Relaxed structures from a DFT study of atomic F adsorbed on TiN(111), with a full layer of F in the places of the next N

They can include metastable forms and reference structures, such as a clean host or a free molecule. Learned potentials proposed many of the starting structures, and made any amorphous part.

A slab (F12N36O12Ti48), relaxed in r2SCAN+rVV10 with the first 48 atoms held:
108
Lattice="10.3475 0 0 -5.1737 8.9612 0 0 0 26" pbc="T T F"
O 1.725 0 5
O 6.898 0 5
O -0.862 1.494 5
O 4.311 1.494 5
O 1.725 2.987 5
O 6.898 2.987 5
O -0.862 4.481 5
O 4.311 4.481 5
O -3.449 5.974 5
O 1.725 5.974 5
O -0.862 7.468 5
O 4.311 7.468 5
Ti 3.449 0 5.95
Ti 8.623 0 5.95
Ti 0.862 1.494 5.95
Ti 6.036 1.494 5.95
Ti -1.725 2.987 5.95
Ti 3.449 2.987 5.95
Ti 0.862 4.481 5.95
Ti 6.036 4.481 5.95
Ti -1.725 5.974 5.95
Ti 3.449 5.974 5.95
Ti -4.311 7.468 5.95
Ti 0.862 7.468 5.95
N 0 0 7.17
N 5.174 0 7.17
N 2.587 1.494 7.17
N 7.761 1.494 7.17
N 0 2.987 7.17
N 5.174 2.987 7.17
N -2.587 4.481 7.17
N 2.587 4.481 7.17
N 0 5.974 7.17
N 5.174 5.974 7.17
N -2.587 7.468 7.17
N 2.587 7.468 7.17
Ti 1.725 0 8.389
Ti 6.898 0 8.389
Ti -0.862 1.494 8.389
Ti 4.311 1.494 8.389
Ti 1.725 2.987 8.389
Ti 6.898 2.987 8.389
Ti -0.862 4.481 8.389
Ti 4.311 4.481 8.389
Ti -3.449 5.974 8.389
Ti 1.725 5.974 8.389
Ti -0.862 7.468 8.389
Ti 4.311 7.468 8.389
N 3.447 0.005 9.625
N 8.623 0 9.617
N 0.868 1.494 9.625
N 6.038 1.498 9.635
N -1.727 2.993 9.625
N 3.449 2.987 9.617
N 0.865 4.485 9.635
N 6.042 4.481 9.625
N -1.725 5.974 9.617
N 3.446 5.98 9.625
N -4.309 7.472 9.635
N 0.868 7.469 9.625
Ti 10.333 0.013 10.872
Ti 2.595 1.507 10.871
Ti 7.779 1.488 10.872
Ti -0.008 2.974 10.868
Ti 5.16 3 10.873
Ti -2.579 4.495 10.872
Ti 2.604 4.475 10.873
Ti -0.014 5.987 10.872
Ti 5.166 5.96 10.866
Ti -2.568 7.462 10.872
Ti 2.595 7.482 10.872
Ti -0.008 8.948 10.868
N 9.483 1.491 12.032
N 4.31 4.478 12.031
N -0.864 7.465 12.032
N 1.73 0.009 12.115
N 4.299 1.499 12.095
N 1.735 2.979 12.095
N 6.903 2.996 12.115
N -0.874 4.486 12.094
N -3.439 5.967 12.095
N 1.73 5.983 12.116
N 4.3 7.473 12.094
N 1.735 8.954 12.094
Ti 8.651 0.049 13.178
Ti 0.799 1.518 13.18
Ti 6.023 1.471 13.171
Ti -1.672 2.945 13.18
Ti 3.478 3.036 13.178
Ti 0.849 4.458 13.171
Ti 5.973 4.506 13.18
Ti 3.503 5.932 13.18
Ti -1.696 6.022 13.178
Ti 6.023 7.445 13.171
Ti 0.799 7.492 13.18
Ti -1.672 8.919 13.18
F 2.589 1.498 14.353
F 7.741 1.505 14.434
F 5.193 2.977 14.434
F -2.585 4.485 14.354
F 2.568 4.492 14.434
F 0.019 5.963 14.434
F -2.606 7.479 14.433
F 2.589 7.472 14.354
F -5.155 8.95 14.433
F 5.185 0.02 14.481
F 0.011 3.007 14.48
F 5.186 5.996 14.482

A slab (F13N36O12Ti48), relaxed in rev-vdW-DF2 with the first 48 atoms held:
109
Lattice="10.362 0 0 -5.181 8.9737 0 0 0 26.0364" pbc="T T F"
O 1.727 0 5.007
O 6.908 0 5.007
O -0.863 1.496 5.007
O 4.317 1.496 5.007
O 1.727 2.991 5.007
O 6.908 2.991 5.007
O -0.863 4.487 5.007
O 4.317 4.487 5.007
O -3.454 5.982 5.007
O 1.727 5.982 5.007
O -0.863 7.479 5.007
O 4.317 7.479 5.007
Ti 3.454 0 5.958
Ti 8.635 0 5.958
Ti 0.863 1.496 5.958
Ti 6.045 1.496 5.958
Ti -1.727 2.991 5.958
Ti 3.454 2.991 5.958
Ti 0.863 4.487 5.958
Ti 6.045 4.487 5.958
Ti -1.727 5.982 5.958
Ti 3.454 5.982 5.958
Ti -4.317 7.479 5.958
Ti 0.863 7.479 5.958
N 0 0 7.18
N 5.181 0 7.18
N 2.591 1.496 7.18
N 7.772 1.496 7.18
N 0 2.991 7.18
N 5.181 2.991 7.18
N -2.591 4.487 7.18
N 2.591 4.487 7.18
N 0 5.982 7.18
N 5.181 5.982 7.18
N -2.591 7.479 7.18
N 2.591 7.479 7.18
Ti 1.727 0 8.401
Ti 6.908 0 8.401
Ti -0.863 1.496 8.401
Ti 4.317 1.496 8.401
Ti 1.727 2.991 8.401
Ti 6.908 2.991 8.401
Ti -0.863 4.487 8.401
Ti 4.317 4.487 8.401
Ti -3.454 5.982 8.401
Ti 1.727 5.982 8.401
Ti -0.863 7.479 8.401
Ti 4.317 7.479 8.401
N 3.46 0.006 9.63
N 0.865 1.504 9.63
N 6.05 1.498 9.641
N -1.729 2.998 9.64
N 3.455 2.994 9.637
N 0.863 4.493 9.641
N 6.043 4.49 9.64
N -1.732 5.983 9.633
N 3.457 5.983 9.64
N -4.315 7.483 9.637
N 0.87 7.48 9.64
N 3.457 8.969 9.633
Ti -0.003 0.013 10.866
Ti 5.181 0.003 10.876
Ti 2.586 1.488 10.859
Ti 7.785 1.487 10.879
Ti 0.003 2.993 10.876
Ti 5.191 2.996 10.872
Ti 2.589 4.498 10.872
Ti 7.763 4.493 10.879
Ti -0.014 5.99 10.879
Ti 5.194 6.005 10.875
Ti -2.578 7.481 10.866
Ti 2.599 7.474 10.879
N 1.738 0.02 12.084
N 6.924 0.013 12.114
N -0.86 1.504 12.058
N 4.329 1.507 12.1
N 1.731 3.007 12.1
N 6.912 3.017 12.123
N -0.86 4.507 12.114
N 4.318 4.488 12.063
N 6.856 5.925 12.142
N 1.747 5.999 12.123
N 4.293 7.404 12.142
N -0.858 7.486 12.058
Ti 0.838 1.514 13.178
Ti 6.058 1.527 13.23
Ti -1.694 2.977 13.186
Ti 3.44 2.967 13.152
Ti 0.884 4.515 13.23
Ti -1.765 6.037 13.156
Ti -4.303 7.504 13.162
Ti 0.834 7.5 13.186
Ti -1.698 8.961 13.178
Ti 3.52 8.968 13.156
Ti 5.906 4.382 13.355
Ti 3.432 5.81 13.355
F 0.038 0.021 14.436
F 7.946 1.401 14.416
F 2.595 1.504 14.417
F -2.532 4.547 14.385
F -0.169 6.087 14.416
F -2.591 7.521 14.436
F 2.613 7.559 14.385
F 5.183 0.016 14.462
F 0.013 3.001 14.462
F 5.305 6.197 14.496
F 4.132 4.166 14.567
F 6.009 2.806 14.709
F 2.016 5.112 14.71

A slab (F13N36O12Ti48), relaxed in vdW-DF2 with the first 48 atoms held:
109
Lattice="10.6041 0 0 -5.3021 9.1834 0 0 0 26.6448" pbc="T T F"
O 1.768 0 5.124
O 7.069 0 5.124
O -0.883 1.531 5.124
O 4.418 1.531 5.124
O 1.768 3.061 5.124
O 7.069 3.061 5.124
O -0.883 4.592 5.124
O 4.418 4.592 5.124
O -3.535 6.122 5.124
O 1.768 6.122 5.124
O -0.883 7.653 5.124
O 4.418 7.653 5.124
Ti 3.534 0 6.098
Ti 8.837 0 6.098
Ti 0.883 1.531 6.098
Ti 6.186 1.531 6.098
Ti -1.768 3.061 6.098
Ti 3.534 3.061 6.098
Ti 0.883 4.592 6.098
Ti 6.186 4.592 6.098
Ti -1.768 6.122 6.098
Ti 3.534 6.122 6.098
Ti -4.418 7.653 6.098
Ti 0.883 7.653 6.098
N 0 0 7.348
N 5.302 0 7.348
N 2.651 1.531 7.348
N 7.953 1.531 7.348
N 0 3.061 7.348
N 5.302 3.061 7.348
N -2.651 4.592 7.348
N 2.651 4.592 7.348
N 0 6.122 7.348
N 5.302 6.122 7.348
N -2.651 7.653 7.348
N 2.651 7.653 7.348
Ti 1.768 0 8.597
Ti 7.069 0 8.597
Ti -0.883 1.531 8.597
Ti 4.418 1.531 8.597
Ti 1.768 3.061 8.597
Ti 7.069 3.061 8.597
Ti -0.883 4.592 8.597
Ti 4.418 4.592 8.597
Ti -3.535 6.122 8.597
Ti 1.768 6.122 8.597
Ti -0.883 7.653 8.597
Ti 4.418 7.653 8.597
N 3.543 0.01 9.85
N 0.888 1.543 9.85
N 6.193 1.534 9.866
N -1.77 3.067 9.864
N 3.536 3.063 9.862
N 0.882 4.599 9.866
N 6.182 4.595 9.864
N -1.774 6.124 9.856
N 3.54 6.121 9.864
N -4.415 7.659 9.86
N 0.89 7.653 9.864
N 3.539 9.178 9.856
Ti 0.002 0.024 11.109
Ti 5.304 0.003 11.128
Ti 2.643 1.517 11.111
Ti 7.969 1.515 11.136
Ti 0.001 3.065 11.128
Ti 5.317 3.069 11.126
Ti 2.65 4.608 11.126
Ti 7.938 4.596 11.131
Ti -0.022 6.129 11.136
Ti 5.323 6.158 11.137
Ti 2.662 7.642 11.131
Ti -2.632 7.666 11.109
N -0.881 1.538 12.349
N -0.879 7.659 12.349
N 1.777 0.017 12.368
N 7.081 0.02 12.403
N 4.43 1.541 12.392
N 1.77 3.077 12.392
N 7.075 3.087 12.414
N -0.872 4.612 12.403
N 4.422 4.599 12.359
N 1.787 6.14 12.414
N 7.02 6.069 12.422
N 4.397 7.584 12.421
Ti 0.856 1.544 13.486
Ti 3.521 3.037 13.46
Ti -1.734 3.057 13.49
Ti -1.817 6.17 13.457
Ti -4.403 7.68 13.463
Ti 0.862 7.68 13.49
Ti -1.742 9.166 13.486
Ti 3.601 9.164 13.457
Ti 6.196 1.583 13.554
Ti 0.924 4.627 13.554
Ti 6.029 4.457 13.705
Ti 3.496 5.919 13.705
F 0.034 0.015 14.749
F 8.131 1.437 14.716
F 2.655 1.538 14.727
F -2.597 4.649 14.701
F -0.17 6.229 14.716
F -2.655 7.69 14.748
F 2.673 7.728 14.701
F 5.302 0.019 14.77
F 0.016 3.071 14.77
F 5.417 6.321 14.797
F 4.21 4.232 14.922
F 6.155 2.865 15.073
F 2.054 5.232 15.074

A slab (F13N36O12Ti48), relaxed in RPBE with the first 48 atoms held:
109
Lattice="10.4686 0 0 -5.2343 9.066 0 0 0 26.3042" pbc="T T F"
O 1.745 0 5.058
O 6.979 0 5.058
O -0.872 1.512 5.058
O 4.361 1.512 5.058
O 1.745 3.022 5.058
O 6.979 3.022 5.058
O -0.872 4.533 5.058
O 4.361 4.533 5.058
O -3.489 6.044 5.058
O 1.745 6.044 5.058
O -0.872 7.555 5.058
O 4.361 7.555 5.058
Ti 3.489 0 6.02
Ti 8.724 0 6.02
Ti 0.872 1.512 6.02
Ti 6.107 1.512 6.02
Ti -1.745 3.022 6.02
Ti 3.489 3.022 6.02
Ti 0.872 4.533 6.02
Ti 6.107 4.533 6.02
Ti -1.745 6.044 6.02
Ti 3.489 6.044 6.02
Ti -4.361 7.555 6.02
Ti 0.872 7.555 6.02
N 0 0 7.254
N 5.234 0 7.254
N 2.617 1.512 7.254
N 7.852 1.512 7.254
N 0 3.022 7.254
N 5.234 3.022 7.254
N -2.617 4.533 7.254
N 2.617 4.533 7.254
N 0 6.044 7.254
N 5.234 6.044 7.254
N -2.617 7.555 7.254
N 2.617 7.555 7.254
Ti 1.745 0 8.487
Ti 6.979 0 8.487
Ti -0.872 1.512 8.487
Ti 4.361 1.512 8.487
Ti 1.745 3.022 8.487
Ti 6.979 3.022 8.487
Ti -0.872 4.533 8.487
Ti 4.361 4.533 8.487
Ti -3.489 6.044 8.487
Ti 1.745 6.044 8.487
Ti -0.872 7.555 8.487
Ti 4.361 7.555 8.487
N 3.496 0.007 9.729
N 0.875 1.52 9.729
N 6.114 1.514 9.741
N -1.747 3.029 9.739
N 3.491 3.025 9.737
N 0.871 4.54 9.741
N 6.105 4.537 9.74
N -1.75 6.045 9.732
N 3.494 6.045 9.74
N -4.359 7.56 9.736
N 0.879 7.557 9.739
N 3.493 9.062 9.732
Ti -0.001 0.016 10.977
Ti 5.234 0.003 10.987
Ti 2.612 1.503 10.971
Ti 7.867 1.5 10.995
Ti 0.002 3.023 10.987
Ti 5.245 3.027 10.985
Ti 2.616 4.545 10.985
Ti 7.841 4.54 10.993
Ti -0.017 6.052 10.995
Ti 5.248 6.069 10.992
Ti 2.628 7.549 10.993
Ti -2.603 7.562 10.977
N 1.755 0.018 12.214
N 6.995 0.015 12.245
N -0.868 1.519 12.188
N 4.374 1.523 12.233
N 1.749 3.038 12.233
N 4.364 4.537 12.194
N -0.868 4.554 12.245
N -0.868 7.563 12.188
N 6.986 3.048 12.253
N 6.929 5.987 12.272
N 1.763 6.063 12.253
N 4.338 7.483 12.272
Ti 0.847 1.526 13.307
Ti -1.708 3.01 13.315
Ti 3.478 3.002 13.284
Ti -1.782 6.096 13.29
Ti -4.351 7.574 13.295
Ti 0.843 7.581 13.315
Ti -1.719 9.052 13.307
Ti 3.553 9.06 13.29
Ti 6.119 1.55 13.362
Ti 0.9 4.563 13.362
Ti 5.968 4.416 13.489
Ti 3.458 5.865 13.489
F -2.55 4.594 14.547
F 2.637 7.644 14.546
F 0.043 0.025 14.59
F 5.231 0.02 14.614
F 8.052 1.417 14.574
F 2.628 1.531 14.573
F 0.019 3.03 14.614
F -0.182 6.171 14.574
F -2.617 7.604 14.59
F 4.168 4.197 14.728
F 5.362 6.265 14.653
F 6.066 2.817 14.868
F 2.023 5.151 14.868
